Relaxed structures: Ca0.5Pb0.5SnO3/BiScO3 on BiScO3(001)

Each layer is strained to the substrate's lattice, and an alloy is one ordered cell. In a superlattice, the layers' middles were held while the interfaces relaxed.

Bulk Ca0.5Pb0.5SnO3, strained in its (001) plane, started from a⁻a⁻c⁺ tilts (Ca0.5Pb0.5SnO3), relaxed in r2SCAN:
{"group": "P2_1/m", "cell": {"a": 5.697, "b": 8.006, "c": 5.697, "beta": 90.0}, "sites": [["Ca", "2e", 0.4901, 0.25, 0.04], ["O", "2e", 0.0955, 0.75, 0.0024], ["O", "2e", 0.4261, 0.75, 0.5387], ["O", "4f", 0.219, 0.0444, 0.2798], ["O", "4f", 0.2949, 0.0484, 0.7931], ["Pb", "2e", 0.0112, 0.25, 0.5222], ["Sn", "2a", 0, 0, 0], ["Sn", "2d", 0.5, 0, 0.5]]}

Bulk Ca0.5Pb0.5SnO3, strained in its (001) plane, started from a⁻a⁻c⁻ tilts (Ca0.5Pb0.5SnO3), relaxed in r2SCAN:
{"group": "P2/c", "cell": {"a": 5.697, "b": 5.697, "c": 8.0, "beta": 90.0}, "sites": [["Ca", "2e", 0, 0.4845, 0.25], ["O", "2e", 0, 0.1011, 0.75], ["O", "2f", 0.5, 0.4231, 0.75], ["O", "4g", 0.2424, 0.2572, 0.0528], ["O", "4g", 0.2427, 0.257, 0.4472], ["Pb", "2f", 0.5, 0.0213, 0.25], ["Sn", "2a", 0, 0, 0], ["Sn", "2b", 0.5, 0.5, 0]]}

A superlattice of the two layers (11 Bi, 7 Ca, 72 O, 6 Pb, 11 Sc and 13 Sn atoms), relaxed in r2SCAN:
120
Lattice="5.697 0 0 0 5.697 0 0 0 48.1407" pbc="T T T"
Sn 2.833 2.88 0.006
O 3.986 1.205 0.465
O 4.54 3.998 0.47
O 0.622 0.189 2.029
Bi 5.64 2.571 2.045
O 2.247 3.04 2.014
Bi 2.868 5.521 1.96
O 3.967 1.131 3.54
O 4.637 3.933 3.616
Sc 2.873 2.861 4.035
Sc 5.691 5.682 4.025
O 1.067 1.773 4.436
O 1.79 4.613 4.472
Bi 2.801 0.196 6.044
O 3.503 2.672 6.039
Bi 0.042 3.048 6.016
O 5.039 5.524 6.04
O 1.069 1.757 7.596
O 1.78 4.605 7.596
Sc 0 0 8.044
Sc 2.849 2.849 8.044
O 3.917 1.092 8.492
O 4.628 3.94 8.492
O 0.654 0.177 10.055
Bi 5.654 2.648 10.055
O 2.194 3.025 10.055
Bi 2.892 5.496 10.055
O 3.917 1.092 11.618
O 4.628 3.94 11.618
Sc 0 0 12.066
Sc 2.849 2.849 12.066
O 1.069 1.757 12.514
O 1.78 4.605 12.514
Bi 2.805 0.201 14.077
O 3.503 2.672 14.077
Bi 0.043 3.049 14.077
O 5.043 5.52 14.077
O 1.77 4.605 15.637
O 1.059 1.762 15.651
Sc 2.853 2.861 16.096
Sc 5.692 5.691 16.09
O 3.897 1.082 16.541
O 4.627 3.943 16.554
O 0.646 0.198 18.104
Bi 5.689 2.634 18.124
O 2.202 3.008 18.1
Bi 2.886 5.536 18.105
O 3.883 1.057 19.69
O 4.667 3.88 19.791
Sc 5.694 0.022 20.148
Sc 2.835 2.853 20.14
O 1.091 1.729 20.513
O 1.646 4.506 20.63
Bi 0.106 3.167 21.958
Ca 2.772 0.25 22.112
O 3.398 2.616 22.136
O 5.096 5.53 22.146
O 1.209 1.613 23.646
O 1.612 4.461 23.656
Sn 5.664 0.02 24.113
Sn 2.855 2.835 24.098
O 3.979 1.156 24.544
O 4.426 4.108 24.521
O 0.561 0.013 26.1
Pb 5.628 2.744 26.101
O 2.411 3.058 26.107
Ca 2.916 5.452 26.153
O 4.019 1.173 27.745
O 4.454 4.101 27.759
Sn 0.007 0.003 28.113
Sn 2.848 2.842 28.113
O 1.255 1.587 28.484
O 1.688 4.52 28.492
Ca 2.795 0.227 30.122
O 3.269 2.634 30.122
Pb 0.062 2.975 30.123
O 5.159 5.677 30.122
O 1.68 4.518 31.742
O 1.248 1.594 31.773
Sn 0 0 32.129
Sn 2.849 2.849 32.129
O 4.017 1.179 32.516
O 4.449 4.103 32.484
O 0.544 0.014 34.13
Pb 5.633 2.722 34.13
O 2.427 3.069 34.13
Ca 2.905 5.469 34.13
O 4.017 1.179 35.745
O 4.449 4.103 35.777
Sn 0 0 36.132
Sn 2.849 2.849 36.132
O 1.248 1.594 36.487
O 1.68 4.518 36.519
Ca 2.792 0.228 38.133
O 3.27 2.628 38.133
Pb 0.064 2.975 38.133
O 5.153 5.683 38.133
O 1.68 4.52 39.749
O 1.244 1.594 39.78
Sn 2.847 2.847 40.133
Sn 5.695 5.695 40.134
O 4.014 1.176 40.519
O 4.45 4.1 40.488
O 0.539 0.016 42.139
Pb 5.629 2.716 42.133
O 2.42 3.066 42.13
Ca 2.9 5.466 42.132
O 4.002 1.175 43.751
O 4.443 4.098 43.775
Sn 2.844 2.85 44.132
Sn 5.693 5.688 44.14
O 1.245 1.597 44.5
O 1.693 4.523 44.512
O 5.179 0.01 46.123
Ca 2.83 0.23 46.071
O 3.28 2.615 46.148
Pb 0.047 2.936 46.148
O 1.843 4.641 47.811
O 1.171 1.723 47.873
Sc 0.054 5.675 48.096
